Relaxed structures from a DFT study of an O vacancy near the interface of amorphous SiO2 on amorphous InGaZnO4

They can include metastable forms and reference structures, such as a clean host or a free molecule. Learned potentials proposed many of the starting structures, and made any amorphous part.

A periodic cell (Ga20In20O149Si35Zn20, charge +2), relaxed in HSE06:
244
Lattice="11 0 0 0 11 0 0 0 26.3236" pbc="T T T"
O 7.689 9.992 0.125
Si 9.371 10.098 0.056
O 6.853 1.849 0.292
O 9.867 0.545 0.379
O 1.175 7.561 0.383
Zn 8.909 2.14 0.574
O 4.864 3.696 0.573
Ga 6.302 0.166 0.671
O 2.224 2.542 0.727
Zn 0.281 5.653 0.659
O 2.233 10.549 0.742
O 9.389 6.043 0.851
O 6.449 7.434 0.914
O 9.913 9.033 1.174
In 5.836 5.477 1.294
In 8.536 7.559 1.823
Zn 2.778 3.868 2.064
Ga 0.569 8.628 2.088
In 1.833 0.965 2.179
O 8.939 3.154 2.214
O 0.868 4.71 2.262
O 6.086 10.86 2.424
O 4.06 5.258 2.6
Ga 10.547 3.541 2.948
O 2.22 8.241 2.889
O 10.548 7.362 3.122
Zn 4.904 9.45 3.099
O 0.626 10.265 3.108
O 5.843 2.714 3.224
O 0.347 1.948 3.288
O 6.697 5.466 3.28
O 3.424 10.756 3.264
O 3.012 2.437 3.499
Zn 7.719 2.467 3.497
O 7.944 8.56 3.508
Zn 3.36 6.845 3.581
Ga 5.269 4.349 3.774
Zn 7.372 10.345 3.918
In 4.857 1.111 4.011
Zn 0.546 5.892 4.031
Ga 2.135 9.729 4.111
O 4.889 7.902 4.172
O 8.442 0.853 4.39
Zn 6.623 7.194 4.386
O 10.221 4.433 4.582
In 10.582 0.575 4.667
In 9.624 8.106 4.858
O 2.235 6.057 4.962
O 5.745 10.468 4.998
Ga 2.487 2.125 5.265
O 1.68 0.474 5.409
O 4.72 4.596 5.483
In 8.323 4.86 5.545
O 8.142 6.827 5.493
O 7.217 3.156 5.555
O 2.595 8.938 5.693
O 10.434 9.757 5.651
O 4.231 1.849 5.927
O 10.996 6.969 6.104
Zn 4.839 9.05 6.067
O 1.834 3.519 6.31
Ga 3.084 4.965 6.307
O 10.147 1.835 6.359
Zn 10.855 3.646 6.436
In 8.036 1.37 6.503
Ga 1.758 7.476 6.484
Ga 5.566 3.486 6.785
O 6.099 7.938 7.108
O 9.442 4.821 7.338
In 1.972 10.42 7.283
O 8.12 10.478 7.325
O 2.884 6.364 7.444
O 6.117 1.78 7.604
O 6.607 4.86 7.644
Zn 9.991 9.79 7.558
O 4.156 10.103 7.633
Ga 4.464 0.915 7.681
Ga 10.09 6.581 7.699
O 3.971 3.882 7.913
Ga 7.422 8.883 7.906
O 2.686 1.252 8.13
O 9.117 8.071 8.1
O 1.45 8.549 8.129
Zn 10.374 1.617 8.446
O 8.489 2.25 8.481
Ga 2.368 2.999 8.478
Zn 5.722 6.599 8.469
O 0.258 10.912 8.453
Ga 7.912 4.031 8.696
O 0.526 3.232 8.773
O 0.381 6.096 8.902
In 2.287 6.985 9.418
Ga 6.707 1.502 9.461
O 4.316 7.635 9.544
O 6.854 9.215 9.639
O 4.962 0.723 9.685
Ga 10.766 4.603 9.777
In 4.732 9.609 9.791
O 6.566 3.322 9.939
Zn 4.769 4.078 9.882
O 8.936 4.91 9.962
Zn 0.865 9.662 10.054
O 3.073 3.002 10.261
O 6.312 6.173 10.44
O 3.5 5.54 10.588
O 2.816 10.134 10.764
O 7.628 0.778 10.85
O 10.275 10.427 10.897
In 8.318 9.776 10.986
In 3.111 1.123 11.065
O 1.366 8.008 11.093
Ga 7.936 5.867 11.267
Ga 4.779 6.74 11.34
O 0.539 4.963 11.396
O 9.77 2.542 11.474
Zn 2.37 4.28 11.565
O 8.993 7.292 11.705
Ga 10.586 0.937 11.949
In 7.746 2.646 11.896
O 1.28 1.634 12.05
O 4.77 8.527 12.047
O 5.713 2.523 12.358
In 0.14 6.928 12.388
O 7.598 4.64 12.594
Zn 10.556 3.864 12.694
In 2.711 8.931 12.757
O 7.604 9.528 12.896
O 3.615 1.15 13.104
O 4.593 5.745 13.078
O 2.216 6.883 13.383
O 9.935 0.064 13.493
O 2.498 4.197 13.491
Ga 5.778 9.214 13.538
Si 5.13 1.561 13.555
Zn 8.536 7.921 13.571
O 5.948 0.163 13.675
O 10.252 5.531 13.694
O 10.428 8.409 13.74
O 1.388 10.156 13.754
In 5.969 4.254 13.926
Si 3.149 5.656 13.909
Zn 7.917 0.205 13.975
In 1.939 2.106 14.056
O 8.255 2.13 14.076
O 10.883 2.706 14.191
Si 10.87 9.895 14.193
O 6.664 7.755 14.39
O 4.111 9.224 14.513
O 5.136 2.565 14.79
Si 9.501 2.588 15.039
Si 9.791 5.502 15.242
O 8.679 6.685 15.44
O 3.47 5.691 15.488
O 9.145 4.068 15.601
O 6.396 5.321 15.551
Si 7.03 6.755 15.628
O 10.452 10.056 15.768
O 2.118 2.045 16.024
Si 4.099 9.706 16.075
O 0.073 5.774 16.166
O 9.778 1.588 16.27
O 5.444 10.585 16.26
O 7.961 10.817 16.395
O 2.804 10.553 16.486
Si 9.569 0.045 16.684
O 4.43 3.764 17.047
Si 3.643 5.149 17.009
O 6.682 7.449 17.037
O 4.248 8.48 17.099
Si 6.57 0.21 17.203
Si 2.52 1.013 17.158
O 6.357 1.802 17.361
O 2.147 4.99 17.623
Si 0.651 5.589 17.645
Si 5.012 2.551 17.906
Si 5.296 7.527 17.866
O 3.846 1.437 18.006
O 4.504 6.134 17.968
O 9.936 10.82 18.23
O 1.34 0.875 18.252
O 0.685 7.07 18.303
O 10.669 4.636 18.516
O 6.576 10.546 18.673
Si 10.982 0.738 19.075
O 10.213 2.138 19.298
O 5.783 8.106 19.309
O 5.419 3.133 19.371
O 2.726 8.211 19.606
Si 1.295 7.462 19.726
Si 10.439 3.65 19.763
Si 5.992 9.628 19.852
O 4.503 10.035 20.366
O 0.314 0.086 20.511
O 3.181 3.992 20.46
O 0.305 8.456 20.527
Si 4.771 3.876 20.623
O 1.526 6.123 20.589
O 0.712 3.65 20.747
O 9.177 4.146 20.678
O 5.281 5.403 20.829
Si 3.465 8.913 20.866
Si 1.884 4.657 21.114
O 6.927 9.771 21.155
Si 0.738 9.788 21.346
O 2.315 9.678 21.714
O 4.158 7.732 21.762
O 5.08 3.049 21.974
Si 5.122 6.465 22.022
Si 8.933 3.969 22.254
O 6.626 6.967 22.293
O 7.655 3.055 22.551
O 6.21 0.834 22.722
O 2.071 4.846 22.721
Si 6.902 10.382 22.66
O 9.055 8.062 22.753
O 0 9.822 22.775
Si 6.212 2.422 22.916
O 10.266 3.446 22.994
O 8.666 5.425 23.012
Si 7.987 6.92 23.101
O 8.466 10.614 23.063
O 4.532 5.665 23.351
Si 9.564 9.486 23.372
O 6.198 9.377 23.698
Si 3.107 5.116 23.902
O 5.826 2.809 24.44
Si 10.721 3.459 24.548
O 7.71 6.983 24.707
O 0.921 2.412 24.762
O 3.116 3.8 24.838
O 2.619 6.435 24.825
O 9.763 9.385 24.974
O 3.159 1.016 25.093
O 0.026 4.975 25.126
O 2.865 9.11 25.081
O 9.329 3.169 25.34
Si 2.395 2.442 25.435
In 8.777 5.254 25.41
Si 2.166 7.766 25.512
In 6.469 8.528 25.472
Si 3.277 10.577 25.872
Si 6.077 3.167 25.984
O 7.03 4.492 26.148
O 4.87 10.274 26.194

A periodic cell (Ga20In20O149Si35Zn20, charge +2), relaxed in HSE06:
244
Lattice="11 0 0 0 11 0 0 0 26.3236" pbc="T T T"
Si 9.412 10.113 0.058
O 7.724 9.958 0.201
O 9.884 0.573 0.337
O 6.856 1.822 0.351
O 1.244 7.588 0.41
Zn 8.927 2.158 0.581
O 4.873 3.689 0.579
Ga 6.317 0.137 0.741
O 2.235 2.594 0.73
Zn 0.269 5.696 0.676
O 9.382 6.104 0.835
O 2.365 10.597 0.814
O 6.409 7.449 0.88
O 10.007 9.064 1.161
In 5.821 5.48 1.288
In 8.517 7.663 1.702
Zn 2.725 3.946 2.088
Ga 0.712 8.663 2.082
In 1.882 1.048 2.21
O 8.92 3.207 2.192
O 0.836 4.727 2.26
O 5.935 10.69 2.443
O 4.038 5.316 2.602
Zn 4.462 9.353 2.745
O 2.515 8.414 2.802
Ga 10.523 3.554 2.954
O 10.761 7.407 3.13
O 0.669 10.276 3.094
O 5.808 2.679 3.196
O 0.311 1.947 3.256
O 6.634 5.452 3.271
O 7.999 8.546 3.443
O 3.409 10.892 3.407
O 2.969 2.543 3.509
Zn 7.702 2.507 3.475
Zn 3.433 6.909 3.694
Ga 5.209 4.311 3.75
Zn 7.328 10.289 3.842
In 4.96 1.065 4.11
Zn 0.571 5.858 4.063
O 8.425 0.838 4.249
O 4.946 8.102 4.203
Ga 2.101 9.857 4.208
Zn 6.625 7.21 4.291
In 10.522 0.587 4.635
O 10.208 4.437 4.588
In 9.66 8.063 4.799
O 2.261 6.07 4.967
Ga 2.468 2.136 5.245
O 6.077 10.729 5.282
O 1.618 0.496 5.428
O 8.14 6.814 5.408
O 7.186 3.134 5.513
O 4.693 4.579 5.471
In 8.279 4.849 5.57
O 10.323 9.769 5.611
O 2.492 8.943 5.704
O 4.183 1.833 5.932
Zn 5.039 9.153 6.035
O 10.992 6.956 6.113
O 10.028 1.813 6.316
O 1.799 3.51 6.319
Ga 3.069 4.947 6.328
In 7.887 1.233 6.391
Zn 10.808 3.596 6.432
Ga 1.742 7.47 6.517
Ga 5.55 3.49 6.779
O 6.155 7.95 7.128
O 9.425 4.807 7.337
In 1.985 10.409 7.309
O 2.872 6.355 7.454
Zn 10.001 9.772 7.535
O 8.139 10.513 7.509
O 6.086 1.805 7.587
O 6.61 4.858 7.617
O 4.171 10.09 7.577
Ga 4.465 0.904 7.694
Ga 10.095 6.552 7.709
O 3.945 3.874 7.904
Ga 7.461 8.87 7.972
O 9.147 8.051 8.112
O 2.694 1.225 8.171
O 1.446 8.538 8.169
Zn 10.291 1.573 8.385
O 0.254 10.908 8.428
O 8.437 2.226 8.455
Ga 2.338 2.976 8.471
Zn 5.729 6.605 8.47
Ga 7.901 4.011 8.685
O 0.49 3.184 8.758
O 0.389 6.05 8.901
Ga 6.759 1.486 9.422
In 2.287 6.957 9.435
O 4.316 7.62 9.541
O 5 0.689 9.662
O 6.86 9.146 9.7
Ga 10.757 4.558 9.778
In 4.747 9.589 9.797
O 6.557 3.307 9.929
Zn 4.761 4.054 9.881
O 8.93 4.892 9.952
Zn 0.861 9.637 10.039
O 3.062 2.989 10.252
O 6.313 6.153 10.435
O 3.503 5.523 10.595
O 2.823 10.119 10.749
O 7.631 0.769 10.856
O 10.287 10.418 10.889
In 3.103 1.108 11.048
In 8.329 9.778 11.002
O 1.369 7.993 11.102
Ga 7.939 5.852 11.262
Ga 4.786 6.723 11.342
O 0.536 4.943 11.392
O 9.766 2.538 11.47
Zn 2.366 4.261 11.567
O 9 7.27 11.71
Ga 10.588 0.934 11.934
In 7.738 2.639 11.884
O 1.281 1.629 12.044
O 4.77 8.511 12.047
O 5.709 2.525 12.362
In 0.14 6.912 12.387
O 7.601 4.629 12.593
Zn 10.552 3.853 12.695
In 2.711 8.917 12.754
O 7.613 9.518 12.912
O 3.613 1.14 13.09
O 4.597 5.732 13.081
O 2.219 6.87 13.386
O 9.939 0.058 13.481
Si 5.125 1.552 13.55
O 2.501 4.184 13.493
Ga 5.782 9.204 13.534
Zn 8.54 7.905 13.572
O 5.948 0.155 13.661
O 10.259 5.519 13.698
O 10.432 8.402 13.736
O 1.393 10.15 13.749
In 5.971 4.237 13.926
Si 3.152 5.643 13.908
Zn 7.917 0.203 13.973
In 1.942 2.092 14.052
O 8.256 2.126 14.078
O 10.886 2.697 14.192
Si 10.873 9.89 14.183
O 6.658 7.736 14.386
O 4.114 9.219 14.509
O 5.127 2.549 14.791
Si 9.504 2.583 15.038
Si 9.794 5.494 15.244
O 8.68 6.676 15.435
O 3.473 5.678 15.489
O 9.151 4.061 15.606
O 6.401 5.304 15.552
Si 7.03 6.74 15.623
O 10.458 10.054 15.76
O 2.123 2.039 16.022
Si 4.105 9.704 16.069
O 0.075 5.774 16.168
O 5.447 10.589 16.249
O 9.785 1.586 16.272
O 7.966 10.817 16.381
O 2.809 10.548 16.486
Si 9.576 0.042 16.676
Si 3.646 5.142 17.011
O 6.687 7.434 17.034
O 4.438 3.761 17.062
O 4.259 8.481 17.094
Si 6.576 0.21 17.189
Si 2.526 1.009 17.157
O 6.363 1.801 17.363
O 2.149 4.982 17.625
Si 0.656 5.588 17.645
Si 5.018 2.543 17.915
Si 5.301 7.522 17.86
O 3.851 1.431 18.009
O 4.501 6.135 17.968
O 9.938 10.819 18.225
O 1.346 0.869 18.253
O 0.697 7.071 18.3
O 10.671 4.641 18.519
O 6.591 10.539 18.655
Si 10.985 0.734 19.071
O 10.223 2.139 19.3
O 5.789 8.104 19.303
O 5.427 3.115 19.387
O 2.739 8.227 19.593
Si 1.315 7.463 19.718
Si 10.446 3.651 19.763
Si 6.007 9.627 19.835
O 4.523 10.046 20.354
O 0.31 0.078 20.509
O 3.192 3.968 20.478
O 0.325 8.447 20.533
Si 4.785 3.873 20.633
O 1.566 6.123 20.573
O 0.718 3.659 20.748
O 9.185 4.144 20.683
O 5.279 5.409 20.815
Si 3.48 8.928 20.852
Si 1.898 4.657 21.111
O 6.951 9.774 21.132
Si 0.752 9.787 21.343
O 2.332 9.693 21.702
O 4.172 7.747 21.75
O 5.108 3.08 22.002
Si 5.133 6.477 22.004
Si 8.952 3.979 22.26
O 6.64 6.972 22.274
O 7.681 3.061 22.576
Si 6.93 10.397 22.629
O 6.231 0.845 22.69
O 2.079 4.862 22.719
O 9.061 8.071 22.748
O 0.024 9.814 22.779
Si 6.237 2.426 22.93
O 10.291 3.474 23.001
O 8.676 5.436 23.013
O 8.494 10.632 23.031
Si 7.994 6.928 23.094
O 4.547 5.688 23.341
Si 9.576 9.495 23.36
O 6.229 9.396 23.673
Si 3.12 5.146 23.89
O 5.864 2.768 24.469
Si 10.74 3.489 24.557
O 7.705 6.991 24.7
O 0.948 2.449 24.762
O 3.139 3.843 24.842
O 2.63 6.482 24.795
O 9.75 9.394 24.965
O 3.178 1.056 25.103
O 0.031 5.005 25.141
O 2.857 9.167 25.085
O 9.347 3.185 25.342
Si 2.417 2.489 25.444
In 8.773 5.26 25.411
In 6.471 8.554 25.446
Si 2.193 7.802 25.506
Si 3.318 10.62 25.871
Si 6.094 3.144 26.015
O 7.048 4.471 26.172
O 4.911 10.278 26.162

A periodic cell (Ga20In20O149Si35Zn20, charge +1, net moment 1 μB), relaxed in HSE06:
244
Lattice="11 0 0 0 11 0 0 0 26.3236" pbc="T T T"
O 7.652 10.036 0.095
Si 9.332 10.065 0.105
O 9.842 0.511 0.435
O 6.807 1.904 0.356
O 1.178 7.563 0.412
O 4.659 3.613 0.541
Zn 8.9 2.114 0.605
Ga 6.291 0.195 0.683
O 2.137 2.531 0.73
Zn 0.275 5.656 0.685
In 5.23 5.787 0.728
O 2.182 10.534 0.748
O 9.384 6.014 0.978
O 6.494 7.501 1.029
O 9.832 8.989 1.234
Zn 3.011 3.813 1.997
In 8.466 7.471 2.01
Ga 0.569 8.619 2.08
In 1.857 0.962 2.187
O 9.037 3.159 2.218
O 0.98 4.731 2.253
O 6.172 10.905 2.451
O 4.277 5.329 2.597
Ga 10.654 3.57 2.932
O 2.248 8.22 2.886
Zn 5.021 9.47 3.14
O 0.653 10.251 3.123
O 5.969 2.834 3.217
O 10.587 7.362 3.151
O 3.502 10.754 3.236
O 0.429 1.975 3.331
O 3.102 2.417 3.438
Zn 7.818 2.469 3.511
Zn 3.489 6.895 3.589
O 8.001 8.541 3.728
Ga 5.556 4.537 3.754
In 4.934 1.195 3.947
O 7.044 5.615 3.891
Zn 0.661 5.916 4.009
Zn 7.436 10.357 3.984
Ga 2.208 9.719 4.065
O 4.994 7.947 4.247
O 8.534 0.86 4.392
O 10.306 4.47 4.561
In 10.661 0.602 4.699
O 2.343 6.095 4.935
In 9.789 8.189 4.891
Zn 6.728 7.337 4.952
O 5.787 10.563 5.01
Ga 2.557 2.173 5.216
O 1.767 0.522 5.375
O 4.769 4.591 5.429
In 8.381 4.94 5.421
O 7.298 3.159 5.615
O 2.651 8.978 5.681
O 10.614 9.808 5.748
O 4.296 1.89 5.895
O 8.496 6.938 5.918
Zn 4.811 9.144 6.026
O 0.128 6.998 6.099
O 1.883 3.555 6.258
Ga 3.156 4.986 6.262
O 10.21 1.854 6.376
Zn 10.893 3.678 6.407
In 8.09 1.389 6.508
Ga 1.848 7.508 6.499
Ga 5.623 3.493 6.722
O 6.156 7.927 6.97
O 8.159 10.448 7.219
In 1.969 10.47 7.238
O 9.441 4.788 7.318
O 2.969 6.374 7.435
Ga 4.491 0.947 7.638
O 6.148 1.78 7.612
Ga 9.988 6.63 7.555
Zn 10.021 9.831 7.62
O 4.191 10.134 7.618
O 6.586 4.888 7.665
O 4.011 3.889 7.889
Ga 7.477 8.863 7.85
O 2.719 1.28 8.098
O 1.553 8.606 8.143
O 9.173 8.145 8.265
Zn 10.423 1.674 8.448
Ga 2.408 3.029 8.449
Zn 5.693 6.596 8.41
O 8.521 2.241 8.486
O 0.304 10.964 8.479
Ga 7.95 4.039 8.631
O 0.574 3.291 8.742
O 0.347 6.181 8.802
In 2.289 6.981 9.391
Ga 6.718 1.497 9.451
O 4.346 7.639 9.501
O 6.836 9.219 9.552
O 4.964 0.734 9.691
Ga 10.78 4.696 9.68
In 4.724 9.623 9.742
Zn 4.807 4.09 9.827
O 6.604 3.319 9.929
O 8.946 4.893 9.946
Zn 0.907 9.652 10.018
O 3.104 3.013 10.243
O 6.315 6.169 10.427
O 3.503 5.555 10.559
O 7.642 0.74 10.827
O 2.836 10.131 10.763
In 8.329 9.711 10.901
O 10.288 10.365 10.877
In 3.143 1.128 11.037
O 1.388 7.995 11.086
Ga 7.941 5.851 11.233
O 0.542 4.975 11.334
Ga 4.785 6.737 11.314
O 9.783 2.498 11.449
Zn 2.375 4.287 11.525
O 8.992 7.281 11.678
In 7.761 2.652 11.835
Ga 10.596 0.893 11.9
O 1.29 1.594 12.02
O 4.762 8.502 12.045
O 5.738 2.5 12.35
In 0.141 6.913 12.359
Zn 10.582 3.837 12.628
O 7.609 4.633 12.573
In 2.709 8.916 12.738
O 7.583 9.498 12.813
O 3.627 1.146 13.09
O 4.588 5.723 13.063
O 2.212 6.865 13.379
O 9.943 0.037 13.459
Si 5.143 1.549 13.548
O 2.485 4.179 13.457
Zn 8.527 7.916 13.534
Ga 5.771 9.203 13.521
O 5.95 0.141 13.672
O 10.261 5.498 13.658
O 10.419 8.382 13.719
Zn 7.926 0.196 13.816
O 1.386 10.124 13.762
In 5.98 4.24 13.895
Si 3.143 5.633 13.891
In 1.937 2.083 14.024
O 8.258 2.103 14.023
O 10.886 2.691 14.157
Si 10.861 9.867 14.176
O 6.684 7.779 14.403
O 4.109 9.219 14.51
O 5.15 2.557 14.78
Si 9.499 2.554 14.991
Si 9.785 5.461 15.201
O 8.681 6.649 15.415
O 6.377 5.325 15.52
O 3.45 5.653 15.476
O 9.127 4.032 15.554
Si 7.036 6.745 15.619
O 10.41 10.021 15.742
O 2.119 2.013 15.995
O 0.062 5.714 16.141
Si 4.094 9.696 16.073
O 9.764 1.552 16.226
O 5.419 10.597 16.273
O 7.935 10.789 16.45
O 2.787 10.522 16.501
Si 9.542 0.016 16.667
Si 3.626 5.133 17.004
O 6.692 7.415 17.044
Si 2.505 0.995 17.148
O 4.414 3.748 17.06
O 4.26 8.464 17.088
Si 6.547 0.199 17.23
O 6.341 1.794 17.392
O 2.129 4.984 17.625
Si 0.619 5.552 17.631
Si 4.989 2.536 17.926
Si 5.3 7.507 17.862
O 3.822 1.422 18.008
O 4.494 6.121 17.956
O 1.321 0.885 18.243
O 9.943 10.784 18.205
O 0.616 7.041 18.277
O 10.64 4.594 18.502
O 6.518 10.539 18.706
Si 10.962 0.715 19.059
O 10.161 2.1 19.277
O 5.769 8.086 19.312
O 5.377 3.109 19.401
O 2.654 8.167 19.596
Si 1.214 7.431 19.706
Si 10.39 3.609 19.752
Si 5.936 9.608 19.875
O 4.43 9.986 20.358
O 0.291 0.06 20.495
O 3.147 4.009 20.458
O 0.229 8.431 20.507
O 1.423 6.082 20.557
O 0.675 3.586 20.721
Si 4.731 3.851 20.655
O 9.137 4.107 20.672
O 5.279 5.364 20.873
Si 3.394 8.863 20.86
Si 1.817 4.628 21.09
O 6.843 9.764 21.198
Si 0.669 9.753 21.34
O 4.091 7.68 21.745
O 2.245 9.62 21.712
O 5.001 3.007 22.005
Si 5.064 6.432 22.056
Si 8.859 3.957 22.251
O 6.541 6.967 22.382
O 7.578 3.034 22.527
O 1.968 4.817 22.692
Si 6.837 10.36 22.714
O 6.148 0.816 22.789
O 8.983 8.042 22.806
O 10.922 9.802 22.76
Si 6.149 2.408 22.956
O 10.182 3.43 23.009
O 8.586 5.407 22.978
O 8.405 10.589 23.104
Si 7.929 6.884 23.154
O 4.428 5.625 23.356
Si 9.509 9.464 23.413
O 6.14 9.356 23.754
Si 2.983 5.102 23.883
O 5.792 2.821 24.479
Si 10.597 3.465 24.574
O 2.456 6.433 24.744
O 0.788 2.405 24.802
O 2.981 3.79 24.82
O 7.672 6.939 24.764
O 9.748 9.377 25.01
O 3.051 1.007 25.08
O 2.874 9.101 25.104
O 10.903 4.966 25.171
Si 2.281 2.427 25.44
O 9.186 3.173 25.351
In 6.434 8.519 25.539
In 8.657 5.238 25.588
Si 2.206 7.746 25.562
Si 3.235 10.584 25.885
Si 5.972 3.175 26.045
O 6.817 4.569 26.223
O 4.828 10.353 26.232

A periodic cell (Ga20In20O149Si35Zn20, charge +1, net moment 1 μB), relaxed in HSE06:
244
Lattice="11 0 0 0 11 0 0 0 26.3236" pbc="T T T"
Si 9.403 10.128 0.064
O 7.716 9.982 0.211
O 9.877 0.586 0.367
O 6.831 1.869 0.399
O 1.353 7.569 0.502
Zn 8.913 2.168 0.567
O 4.835 3.741 0.601
Zn 0.353 5.791 0.605
Ga 6.32 0.162 0.741
O 2.225 2.565 0.709
O 9.44 6.103 0.861
O 6.464 7.492 0.941
O 2.464 10.574 0.87
O 10.021 9.072 1.148
In 5.755 5.569 1.282
In 8.542 7.674 1.678
Zn 2.775 3.94 2.018
Ga 0.767 8.655 2.028
In 1.907 1.044 2.201
O 8.95 3.232 2.171
O 0.878 4.74 2.214
O 5.92 10.705 2.447
O 4.037 5.335 2.636
Zn 4.423 9.367 2.696
Ga 10.568 3.575 2.897
O 2.552 8.436 2.863
O 10.811 7.433 3.132
O 0.682 10.275 3.074
O 0.342 1.968 3.249
O 5.824 2.695 3.201
O 6.639 5.473 3.279
Zn 7.716 2.523 3.421
O 8.027 8.556 3.435
O 2.995 2.559 3.486
O 3.418 10.906 3.46
Zn 3.47 6.932 3.727
Ga 5.223 4.326 3.751
Zn 7.346 10.297 3.801
Zn 0.636 5.866 3.968
In 4.979 1.075 4.105
O 8.433 0.864 4.194
O 4.975 8.153 4.224
Ga 2.098 9.852 4.206
Zn 6.649 7.237 4.274
O 10.249 4.459 4.546
In 10.522 0.6 4.597
In 9.688 8.07 4.773
O 2.264 6.091 4.981
Ga 2.465 2.139 5.207
O 6.155 10.787 5.297
O 1.594 0.515 5.427
O 8.159 6.83 5.412
O 7.192 3.17 5.522
O 4.69 4.584 5.474
In 8.324 4.861 5.476
O 10.246 9.808 5.599
O 2.44 8.961 5.729
O 4.165 1.822 5.921
Zn 5.089 9.188 6.017
O 10.983 6.991 6.136
In 7.859 1.217 6.337
O 10.003 1.832 6.282
O 1.798 3.506 6.307
Ga 3.064 4.947 6.324
Zn 10.806 3.608 6.387
Ga 1.733 7.47 6.527
Ga 5.571 3.524 6.776
O 6.163 7.974 7.138
O 9.405 4.818 7.307
In 1.98 10.425 7.298
O 2.855 6.347 7.465
Zn 9.977 9.8 7.521
O 4.186 10.107 7.547
O 6.084 1.832 7.568
O 8.115 10.558 7.568
Ga 4.466 0.925 7.671
O 6.576 4.887 7.659
Ga 10.07 6.564 7.703
O 3.939 3.873 7.899
Ga 7.464 8.889 7.986
O 9.147 8.076 8.136
O 2.698 1.22 8.197
O 1.469 8.559 8.208
Zn 10.281 1.59 8.335
O 8.436 2.244 8.442
O 0.244 10.926 8.405
Ga 2.334 2.978 8.456
Zn 5.732 6.614 8.467
O 0.49 3.193 8.747
Ga 7.908 4.028 8.657
O 0.37 6.071 8.902
Ga 6.787 1.484 9.385
In 2.288 6.955 9.44
O 4.321 7.622 9.54
O 5.019 0.692 9.64
O 6.851 9.132 9.716
Ga 10.759 4.566 9.765
In 4.743 9.596 9.755
O 6.568 3.302 9.926
Zn 4.77 4.053 9.858
O 8.931 4.895 9.942
Zn 0.864 9.621 10.007
O 3.064 2.996 10.245
O 6.317 6.158 10.448
O 3.509 5.526 10.595
O 2.834 10.117 10.738
O 7.64 0.768 10.839
O 10.296 10.399 10.879
In 3.11 1.107 11.017
In 8.331 9.778 10.991
O 1.378 7.992 11.114
Ga 7.944 5.849 11.258
Ga 4.789 6.725 11.343
O 0.538 4.94 11.385
O 9.769 2.534 11.464
Zn 2.372 4.262 11.56
O 9.009 7.262 11.715
In 7.735 2.646 11.848
Ga 10.59 0.925 11.909
O 1.284 1.616 12.027
O 4.763 8.502 12.06
O 5.716 2.527 12.361
In 0.144 6.908 12.388
O 7.615 4.625 12.591
Zn 10.551 3.849 12.685
In 2.71 8.917 12.746
O 7.612 9.515 12.903
O 3.616 1.14 13.068
O 4.599 5.723 13.084
O 2.221 6.864 13.393
O 9.941 0.056 13.464
Si 5.125 1.55 13.541
O 2.5 4.178 13.487
Ga 5.777 9.202 13.533
Zn 8.54 7.905 13.567
O 5.946 0.152 13.651
O 10.271 5.514 13.7
O 10.434 8.4 13.736
O 1.395 10.149 13.755
Zn 7.917 0.208 13.943
In 5.978 4.228 13.918
Si 3.154 5.635 13.909
In 1.941 2.08 14.031
O 8.256 2.123 14.066
O 10.887 2.694 14.184
Si 10.87 9.892 14.178
O 6.662 7.742 14.39
O 4.112 9.224 14.515
O 5.125 2.543 14.786
Si 9.502 2.579 15.025
Si 9.797 5.488 15.242
O 8.681 6.671 15.43
O 6.403 5.301 15.543
O 3.47 5.667 15.491
O 9.147 4.056 15.595
Si 7.032 6.737 15.621
O 10.44 10.057 15.751
O 2.137 2.033 15.999
Si 4.102 9.71 16.074
O 0.069 5.762 16.177
O 5.435 10.611 16.247
O 9.781 1.586 16.262
O 7.954 10.824 16.39
O 2.8 10.542 16.499
Si 9.563 0.044 16.674
Si 3.641 5.141 17.017
O 6.69 7.423 17.035
O 4.437 3.762 17.074
O 4.272 8.489 17.099
Si 6.564 0.218 17.198
Si 2.517 1.013 17.152
O 6.352 1.807 17.384
O 2.145 4.98 17.629
Si 0.648 5.578 17.657
Si 5.005 2.546 17.938
Si 5.307 7.522 17.867
O 3.835 1.434 18.014
O 4.498 6.139 17.965
O 1.32 0.899 18.23
O 9.93 10.821 18.22
O 0.68 7.063 18.306
O 10.665 4.627 18.526
O 6.569 10.535 18.656
Si 10.972 0.743 19.069
O 10.195 2.137 19.31
O 5.799 8.1 19.307
O 5.402 3.11 19.413
O 2.723 8.197 19.604
Si 1.291 7.45 19.732
Si 10.428 3.649 19.781
Si 5.987 9.627 19.844
O 4.494 10.028 20.341
O 0.318 0.077 20.491
O 3.171 3.977 20.488
O 0.303 8.449 20.528
O 1.519 6.106 20.582
Si 4.76 3.868 20.665
O 9.169 4.161 20.69
O 0.705 3.64 20.757
O 5.271 5.398 20.843
Si 3.46 8.91 20.862
Si 1.873 4.65 21.14
O 6.921 9.803 21.14
Si 0.735 9.785 21.344
O 2.315 9.689 21.695
O 4.163 7.737 21.753
O 5.069 3.06 22.027
Si 5.109 6.462 22.04
Si 8.92 3.998 22.271
O 6.613 6.962 22.312
O 7.64 3.082 22.561
Si 6.918 10.407 22.649
O 6.211 0.852 22.746
O 2.053 4.852 22.736
O 9.027 8.081 22.769
O 10.99 9.835 22.761
Si 6.212 2.438 22.963
O 10.256 3.462 22.991
O 8.655 5.447 23.033
O 8.485 10.653 23.013
Si 7.965 6.939 23.14
O 4.509 5.672 23.357
Si 9.557 9.508 23.364
O 6.249 9.378 23.678
Si 3.076 5.141 23.936
O 5.866 2.807 24.503
Si 10.695 3.469 24.552
O 7.68 7.001 24.744
O 0.892 2.418 24.766
O 3.12 3.772 24.807
O 2.571 6.398 24.865
O 9.723 9.433 24.963
O 3.125 1.006 25.083
O 10.99 4.973 25.14
O 2.877 9.143 25.109
O 9.282 3.173 25.311
Si 2.379 2.441 25.417
In 8.771 5.27 25.456
In 6.381 8.567 25.485
Si 2.634 7.693 25.822
Si 3.324 10.569 25.85
Si 6.071 3.191 26.053
O 4.949 10.316 26.13
O 7.025 4.514 26.223
